Relaxed crystal structures

PtAg2 (Immm), relaxed in r2SCAN:
{"group": "Immm", "cell": {"a": 2.811, "b": 8.534, "c": 4.12}, "sites": [["Pt", "2a", 0, 0, 0], ["Ag", "4g", 0, 0.335, 0]]}

Pt2AgAu3 (Amm2), relaxed in r2SCAN:
{"group": "Amm2", "cell": {"a": 9.5, "b": 8.512, "c": 4.959}, "sites": [["Pt", "2a", 0, 0, 0.0038], ["Ag", "4d", 0, 0.3358, -0.007], ["Pt", "4c", 0.2482, 0, 0.3017], ["Au", "8f", 0.2473, 0.3358, 0.3123], ["Pt", "2b", 0.5, 0, 0], ["Au", "4e", 0.5, 0.3358, -0.0096]]}

Pt2AgAu3 (Amm2), relaxed in r2SCAN:
{"group": "Amm2", "cell": {"a": 4.805, "b": 8.471, "c": 4.916}, "sites": [["Au", "2a", 0, 0, 0], ["Pt", "4d", 0, 0.3315, 0.0027], ["Ag", "2b", 0.5, 0, 0.3255], ["Au", "4e", 0.5, 0.3299, 0.3169]]}

KPt2AgAu2 (Cmmm), relaxed in r2SCAN:
{"group": "Cmmm", "cell": {"a": 5.579, "b": 9.958, "c": 4.451}, "sites": [["K", "2a", 0, 0, 0], ["Pt", "4i", 0, 0.3109, 0], ["Ag", "2c", 0.5, 0, 0.5], ["Au", "4f", 0.25, 0.25, 0.5]]}

Pt4CuAg2Au5 (Amm2), relaxed in r2SCAN:
{"group": "Amm2", "cell": {"a": 9.478, "b": 8.419, "c": 4.887}, "sites": [["Cu", "2a", 0, 0, 0], ["Ag", "4d", 0, 0.3288, 0.026], ["Au", "4c", 0.2405, 0, 0.3523], ["Pt", "8f", 0.2427, 0.3359, 0.3583], ["Au", "2b", 0.5, 0, 0.0168], ["Au", "4e", 0.5, 0.3308, 0.0241]]}

Pd2AgAu3 (Amm2), relaxed in r2SCAN:
{"group": "Amm2", "cell": {"a": 9.497, "b": 8.539, "c": 4.907}, "sites": [["Pd", "2a", 0, 0, 0], ["Ag", "4d", 0, 0.3352, -0.0033], ["Pd", "4c", 0.249, 0, 0.3367], ["Au", "8f", 0.2476, 0.3352, 0.3414], ["Pd", "2b", 0.5, 0, -0.0041], ["Au", "4e", 0.5, 0.335, -0.0075]]}

Pt2Ag2Hg3 (I4/mmm), relaxed in r2SCAN:
{"group": "I4/mmm", "cell": {"a": 2.974, "c": 30.154}, "sites": [["Hg", "2a", 0, 0, 0], ["Hg", "4e", 0, 0, 0.4095], ["Pt", "4e", 0, 0, 0.1551], ["Ag", "4e", 0, 0, 0.2822]]}

Pt2Ag2Hg (I4/mmm), no spin, relaxed in r2SCAN:
{"group": "I4/mmm", "cell": {"a": 2.928, "c": 19.721}, "sites": [["Hg", "2a", 0, 0, 0], ["Pt", "4e", 0, 0, 0.3987], ["Ag", "4e", 0, 0, 0.1993]]}

Pt4Ag3Au5 (P-62m), relaxed in r2SCAN:
{"group": "P-62m", "cell": {"a": 4.893, "c": 9.618}, "sites": [["Ag", "3f", 0.34, 0, 0], ["Au", "3g", 0.3386, 0, 0.5], ["Au", "2e", 0, 0, 0.2458], ["Pt", "4h", "1/3", "2/3", 0.2479]]}

Pt4Ag3Au5 (P-62m), relaxed in PBEsol:
{"group": "P-62m", "cell": {"a": 4.854, "c": 9.515}, "sites": [["Ag", "3f", 0.3392, 0, 0], ["Au", "3g", 0.3379, 0, 0.5], ["Au", "2e", 0, 0, 0.2462], ["Pt", "4h", "1/3", "2/3", 0.248]]}

Pt4Ag3Au5 (P-3m1), relaxed in r2SCAN:
{"group": "P-3m1", "cell": {"a": 2.826, "c": 28.754}, "sites": [["Ag", "1a", 0, 0, 0], ["Pt", "2d", "1/3", "2/3", 0.0818], ["Ag", "2d", "1/3", "2/3", 0.8364], ["Pt", "2c", 0, 0, 0.2451], ["Au", "2d", "1/3", "2/3", 0.3282], ["Au", "2d", "1/3", "2/3", 0.5864], ["Au", "1b", 0, 0, 0.5]]}

Pt4Ag3Au5 (Cm), relaxed in r2SCAN:
{"group": "Cm", "cell": {"a": 9.837, "b": 5.671, "c": 7.109, "beta": 90.31}, "sites": [["Pt", "2a", 0, 0, 0], ["Pt", "2a", 0.4998, 0, 0.0023], ["Pt", "4b", 0.2501, 0.2502, -0.0003], ["Ag", "2a", 0.1667, 0, 0.3306], ["Ag", "2a", 0.6666, 0, 0.3326], ["Au", "4b", 0.4168, 0.25, 0.3297], ["Ag", "2a", 0.3327, 0, 0.6666], ["Au", "2a", 0.8327, 0, 0.666], ["Au", "4b", 0.5826, 0.2499, 0.6699]]}
